Relaxed structures: P63/mcm Ta5N6(10-10) on Pm-3n W(100)

1 cell of Ta5N6(10-10) on 2 of W(100), with [1-210] along [010]; the film is strained by −2.7% and −3.2% in the plane and +2.3% along its normal. The learned potential PET-MAD placed the film on the substrate, for up to three pairs of terminations. DFT then relaxed up to 6 Å on each side of the interface, with the rest of the substrate held and the rest of the film rigid, and the same atoms of each slab alone.

The interface (36 N, 30 Ta and 40 W atoms), relaxed in r2SCAN+rVV10:
106
Lattice="5.037 0 0 0 10.0741 0 0 0 38.4" pbc="T T F"
W 5.032 2.516 6.531
W 5.032 7.553 6.531
W 0.002 0 7.494
W 0.002 5.037 7.494
W 2.521 1.248 7.734
W 2.522 3.786 7.735
W 2.521 6.285 7.734
W 2.522 8.823 7.735
W 0 2.517 8.91
W 0 7.554 8.91
W 1.252 0 10.16
W 2.519 2.519 10.182
W 1.252 5.037 10.16
W 3.79 5.035 10.16
W 2.519 7.556 10.182
W 3.79 10.072 10.16
W 0.001 2.517 11.447
W 0.001 7.554 11.447
W 0 0 12.687
W 2.519 1.259 12.687
W 2.519 3.778 12.687
W 0 5.037 12.687
W 2.519 6.296 12.687
W 2.519 8.815 12.687
W 5.034 2.509 14.001
W 5.034 7.566 14
W 1.278 0 15.204
W 3.791 0 15.204
W 2.51 2.512 15.168
W 1.222 5.037 15.194
W 3.793 5.037 15.196
W 2.51 7.562 15.169
W 0.006 2.576 16.571
W 0.006 7.498 16.571
W 2.45 3.755 17.442
W 2.45 6.319 17.442
W 0.132 0 17.698
W 2.589 1.257 17.654
W 2.589 8.818 17.654
W 4.922 5.037 18.206
Ta 0.63 2.384 19.416
Ta 0.63 7.691 19.416
N 2.386 1.377 19.838
N 4.101 3.748 19.817
Ta 2.416 5.037 19.843
N 4.101 6.326 19.817
N 2.386 8.698 19.839
Ta 3.948 0.001 19.943
N 4.916 1.333 21.3
Ta 3.234 2.569 21.307
N 1.537 3.717 21.268
N 1.537 6.357 21.268
Ta 3.234 7.506 21.307
N 4.916 8.742 21.3
Ta 1.505 0.001 21.37
Ta 4.953 5.037 21.381
N 2.401 1.319 22.834
N 2.403 8.755 22.834
Ta 4.128 0.001 22.868
N 4.075 3.734 22.87
Ta 2.337 5.037 22.867
N 4.077 6.34 22.868
Ta 1.552 0.001 24.34
Ta 3.225 2.515 24.297
Ta 3.228 7.557 24.297
N 4.912 1.315 24.405
N 1.549 3.723 24.41
Ta 4.918 5.038 24.352
N 1.549 6.353 24.407
N 4.912 8.761 24.406
Ta 4.07 0.001 25.944
N 2.402 1.311 25.885
Ta 0.711 2.516 25.908
N 4.063 3.731 25.878
Ta 2.393 5.04 25.944
N 4.059 6.345 25.886
Ta 0.714 7.552 25.904
N 2.402 8.764 25.878
Ta 1.594 -0.001 27.417
N 4.924 1.32 27.425
N 1.536 3.716 27.42
Ta 4.87 5.038 27.42
N 1.538 6.359 27.425
N 4.929 8.752 27.421
Ta 2.421 5.034 28.882
Ta 4.043 10.072 28.879
N 2.377 1.302 28.961
Ta 0.713 2.523 28.957
N 4.084 3.732 28.959
N 4.085 6.339 28.963
Ta 0.716 7.557 28.96
N 2.38 8.77 28.959
Ta 1.538 0 30.499
N 4.911 1.297 30.508
N 1.553 3.736 30.514
Ta 4.925 5.035 30.501
N 1.55 6.333 30.514
N 4.912 8.774 30.512
Ta 3.232 2.52 30.637
Ta 3.23 7.552 30.637
N 2.473 1.278 31.925
N 3.988 3.757 31.931
Ta 2.518 5.035 31.896
N 3.987 6.314 31.93
N 2.476 8.794 31.928
Ta 3.941 10.072 31.889

The strained slab of P63/mcm Ta5N6(10-10) alone (36 N and 30 Ta atoms), relaxed in r2SCAN+rVV10:
66
Lattice="5.037 0 0 0 10.0741 0 0 0 25.6" pbc="T T F"
N 2.332 1.333 6.696
N 4.069 3.708 6.697
N 4.069 6.37 6.696
N 2.331 8.745 6.698
Ta 3.886 0.003 6.849
Ta 0.682 2.52 6.758
Ta 2.514 5.039 6.849
Ta 0.681 7.558 6.76
Ta 3.2 2.52 8.205
Ta 3.201 7.557 8.205
Ta 1.486 0.002 8.297
N 4.911 1.326 8.29
N 1.489 3.715 8.29
Ta 4.915 5.039 8.297
N 1.489 6.363 8.289
N 4.912 8.752 8.29
Ta 4.101 0.002 9.822
N 2.377 1.313 9.796
N 4.021 3.727 9.797
Ta 2.299 5.039 9.821
N 4.023 6.349 9.795
N 2.379 8.764 9.797
Ta 1.522 0.002 11.291
Ta 3.198 2.519 11.253
Ta 4.879 5.039 11.29
N 1.518 6.352 11.349
Ta 3.203 7.555 11.253
N 4.883 1.315 11.35
N 1.517 3.726 11.353
N 4.883 8.763 11.351
N 2.371 1.312 12.832
N 4.032 3.732 12.825
N 4.028 6.346 12.834
N 2.371 8.765 12.825
Ta 4.038 0.002 12.892
Ta 0.68 2.517 12.855
Ta 2.362 5.04 12.892
Ta 0.683 7.553 12.852
Ta 1.563 0 14.365
N 4.892 1.321 14.373
N 1.505 3.717 14.367
Ta 4.838 5.039 14.367
N 1.507 6.359 14.373
N 4.897 8.753 14.369
Ta 2.389 5.035 15.83
Ta 4.011 10.073 15.827
N 2.346 1.302 15.909
Ta 0.682 2.524 15.905
N 4.052 3.733 15.907
N 4.053 6.34 15.911
Ta 0.684 7.558 15.907
N 2.348 8.771 15.907
Ta 1.506 0.001 17.447
Ta 4.893 5.036 17.449
N 4.879 1.298 17.456
N 1.521 3.737 17.462
N 1.518 6.334 17.462
N 4.88 8.774 17.46
Ta 3.201 2.521 17.584
Ta 3.198 7.553 17.585
Ta 2.486 5.036 18.844
Ta 3.909 10.073 18.837
N 2.441 1.279 18.873
N 3.957 3.757 18.879
N 3.955 6.315 18.878
N 2.444 8.794 18.875

The interface (36 N, 30 Ta and 40 W atoms), relaxed in r2SCAN+rVV10:
106
Lattice="5.037 0 0 0 10.0741 0 0 0 38.4" pbc="T T F"
W 5.032 2.516 6.736
W 5.032 7.553 6.736
W 0.002 0 7.7
W 0.002 5.037 7.7
W 2.521 1.248 7.939
W 2.522 3.786 7.94
W 2.521 6.285 7.939
W 2.522 8.823 7.94
W 0 2.517 9.116
W 0 7.554 9.116
W 1.252 0 10.365
W 2.519 2.519 10.387
W 1.252 5.037 10.365
W 3.79 5.035 10.366
W 2.519 7.556 10.387
W 3.79 10.072 10.366
W 0.001 2.517 11.652
W 0.001 7.554 11.652
W 0 0 12.892
W 2.519 1.259 12.892
W 2.519 3.778 12.892
W 0 5.037 12.892
W 2.519 6.296 12.892
W 2.519 8.815 12.892
W 0.012 2.519 14.172
W 5.025 7.555 14.172
W 1.254 0.005 15.418
W 2.55 2.518 15.408
W 1.254 5.032 15.418
W 3.782 5.042 15.417
W 2.486 7.555 15.408
W 3.782 10.069 15.417
W 0.113 2.518 16.672
W 4.923 7.555 16.673
W 2.665 1.25 17.844
W 2.665 3.787 17.843
W 2.37 6.287 17.843
W 2.37 8.824 17.843
W 5.036 -0.001 18.011
W 5.036 5.037 18.011
N 4.044 1.135 19.512
Ta 0.688 2.518 19.508
N 4.044 3.901 19.512
N 0.99 6.172 19.511
Ta 4.345 7.555 19.509
N 0.99 8.938 19.512
Ta 5.035 0 20.893
Ta 3.254 2.518 20.914
Ta 5.035 5.037 20.893
Ta 1.779 7.555 20.915
N 1.631 1.227 21.057
N 1.631 3.809 21.056
N 3.402 6.264 21.057
N 3.402 8.847 21.058
Ta 2.516 0.001 22.498
N 4.169 1.22 22.482
N 4.169 3.817 22.481
Ta 2.517 5.036 22.497
N 0.865 6.256 22.482
N 0.865 8.854 22.481
Ta 0.786 2.518 22.59
Ta 4.247 7.555 22.59
Ta 3.402 2.518 24.049
N 1.696 3.84 24.049
N 3.335 6.234 24.05
Ta 1.631 7.555 24.05
N 3.336 8.877 24.048
N 1.698 1.197 24.051
Ta 0.836 2.52 25.524
Ta 4.197 7.558 25.522
N 4.204 1.212 25.589
N 4.206 3.826 25.581
Ta 2.516 5.034 25.558
N 0.83 6.247 25.59
N 0.825 8.866 25.579
Ta 2.518 10.069 25.561
N 1.692 1.21 27.075
Ta 3.356 2.521 27.133
N 1.69 3.828 27.079
Ta 5.031 5.035 27.118
N 3.344 6.249 27.077
Ta 1.678 7.558 27.135
N 3.343 8.864 27.084
Ta 0 10.073 27.115
N 4.225 1.217 28.608
Ta 0.896 2.518 28.591
N 4.218 3.821 28.61
N 0.812 6.253 28.607
Ta 4.139 7.557 28.596
N 0.816 8.859 28.61
Ta 3.322 2.52 30.125
Ta 1.712 7.556 30.128
N 1.696 1.2 30.168
N 1.696 3.837 30.165
Ta 0.002 5.037 30.171
N 3.341 6.237 30.17
N 3.337 8.877 30.164
Ta 0.003 10.069 30.171
Ta 0.668 2.519 31.587
Ta 2.518 5.037 31.619
Ta 4.37 7.559 31.59
Ta 2.52 10.073 31.625
N 4.168 1.185 31.684
N 4.166 3.852 31.689
N 0.87 6.222 31.691
N 0.872 8.891 31.692

The strained slab of P63/mcm Ta5N6(10-10) alone (36 N and 30 Ta atoms), relaxed in r2SCAN+rVV10:
66
Lattice="5.037 0 0 0 10.0741 0 0 0 25.6" pbc="T T F"
N 4.252 1.239 6.739
N 4.252 3.795 6.739
N 0.772 6.276 6.741
N 0.773 8.833 6.741
Ta 0.723 2.517 6.791
Ta 4.304 7.554 6.793
Ta 5.032 0 8.022
Ta 5.032 5.034 8.022
Ta 3.32 2.517 8.148
Ta 1.705 7.554 8.149
N 1.671 1.201 8.211
N 1.671 3.834 8.209
N 3.355 6.237 8.218
N 3.356 8.872 8.219
Ta 2.51 0.003 9.669
N 4.183 1.219 9.693
N 4.183 3.815 9.693
Ta 2.512 5.032 9.667
N 0.845 6.256 9.693
N 0.844 8.852 9.694
Ta 0.81 2.518 9.764
Ta 4.219 7.554 9.765
N 1.699 1.196 11.24
Ta 3.406 2.517 11.23
N 1.697 3.838 11.237
N 3.327 6.233 11.236
Ta 1.62 7.554 11.23
N 3.328 8.876 11.234
Ta 0.833 2.519 12.71
Ta 2.513 5.033 12.745
Ta 4.193 7.557 12.709
Ta 2.515 10.068 12.748
N 4.2 1.211 12.775
N 4.202 3.825 12.768
N 0.827 6.246 12.777
N 0.822 8.864 12.766
N 1.688 1.208 14.262
Ta 3.352 2.519 14.32
N 1.687 3.827 14.266
Ta 5.028 5.034 14.305
N 3.34 6.247 14.264
Ta 1.674 7.557 14.321
N 3.339 8.862 14.271
Ta 5.033 10.072 14.302
N 4.221 1.215 15.795
Ta 0.892 2.517 15.778
N 4.215 3.82 15.797
N 0.808 6.252 15.794
Ta 4.136 7.556 15.783
N 0.812 8.858 15.797
Ta 3.318 2.519 17.312
Ta 1.708 7.555 17.315
N 1.693 1.199 17.355
N 1.693 3.836 17.352
Ta 5.035 5.036 17.358
N 3.337 6.235 17.357
N 3.334 8.876 17.351
Ta 0 10.068 17.358
Ta 0.664 2.518 18.773
Ta 2.514 5.036 18.806
Ta 4.366 7.557 18.777
Ta 2.517 10.072 18.812
N 4.165 1.184 18.871
N 4.162 3.851 18.876
N 0.866 6.221 18.878
N 0.869 8.889 18.879

The interface (36 N, 30 Ta and 40 W atoms), relaxed in r2SCAN+rVV10:
106
Lattice="5.037 0 0 0 10.0741 0 0 0 38.4" pbc="T T F"
W 2.52 2.518 6.727
W 2.52 7.555 6.727
W 3.787 0.003 6.848
W 3.787 5.04 6.848
W 1.271 5.031 6.851
W 1.271 10.068 6.851
W 0 2.517 7.711
W 0 7.554 7.711
W 0.002 0 9.185
W 2.518 1.267 9.179
W 2.521 3.767 9.178
W 0.002 5.037 9.185
W 2.518 6.304 9.179
W 2.521 8.803 9.178
W 0.001 2.519 10.352
W 0.001 7.555 10.352
W 1.259 0 11.655
W 3.778 0 11.655
W 2.519 2.519 11.655
W 1.259 5.037 11.655
W 3.778 5.037 11.655
W 2.519 7.556 11.655
W 0.001 2.519 12.902
W 0.001 7.556 12.902
W 5.021 0 14.184
W 2.516 1.26 14.165
W 2.526 3.778 14.165
W 0.019 5.037 14.184
W 2.526 6.298 14.165
W 2.515 8.815 14.165
W 0.003 2.519 15.437
W 0.002 7.556 15.437
W 1.168 0.001 16.58
W 3.876 5.038 16.58
W 3.684 0.001 16.738
W 2.523 2.52 16.666
W 1.361 5.038 16.736
W 2.522 7.556 16.666
W 0.007 2.521 18.02
W 0.007 7.559 18.02
Ta 2.527 2.523 19.344
Ta 2.528 7.562 19.344
Ta 4.356 0.004 19.495
Ta 0.699 5.042 19.494
N 0.859 1.336 19.64
N 4.196 3.71 19.64
N 4.195 6.373 19.64
N 0.859 8.746 19.64
N 3.372 1.299 20.994
N 1.683 3.747 20.994
N 1.683 6.337 20.993
N 3.373 8.784 20.995
Ta 1.738 0.004 21.104
Ta 0.009 2.523 21.143
Ta 3.317 5.042 21.103
Ta 0.009 7.56 21.143
Ta 4.156 0.004 22.59
N 0.859 1.309 22.616
N 4.199 3.737 22.618
Ta 0.9 5.042 22.59
N 4.197 6.346 22.617
N 0.858 8.774 22.618
Ta 1.693 0.006 24.09
Ta 0.011 2.521 24.088
Ta 3.363 5.042 24.09
Ta 0.009 7.559 24.088
N 3.366 1.316 24.154
N 1.689 3.731 24.156
N 1.69 6.353 24.154
N 3.367 8.769 24.158
N 0.837 1.312 25.648
N 4.217 3.732 25.639
N 4.217 6.352 25.646
N 0.841 8.773 25.639
Ta 4.208 0.007 25.705
Ta 2.529 2.519 25.665
Ta 0.847 5.043 25.705
Ta 2.526 7.557 25.669
Ta 1.648 0.006 27.181
N 3.353 1.326 27.186
N 1.706 3.72 27.182
Ta 3.409 5.041 27.178
N 1.702 6.361 27.186
N 3.351 8.758 27.181
Ta 4.235 0.002 28.643
Ta 0.82 5.039 28.641
N 0.863 1.306 28.724
Ta 2.531 2.524 28.721
N 4.194 3.737 28.72
N 4.192 6.343 28.722
Ta 2.528 7.565 28.718
N 0.861 8.774 28.72
Ta 1.702 0.003 30.262
N 3.365 1.3 30.275
N 1.689 3.741 30.273
Ta 3.353 5.042 30.26
N 1.688 6.338 30.269
N 3.367 8.778 30.276
Ta 0.007 2.519 30.398
Ta 0.01 7.561 30.398
Ta 4.332 0.003 31.657
N 0.764 1.281 31.691
N 4.29 3.761 31.689
Ta 0.719 5.04 31.65
N 4.288 6.319 31.686
N 0.766 8.798 31.692
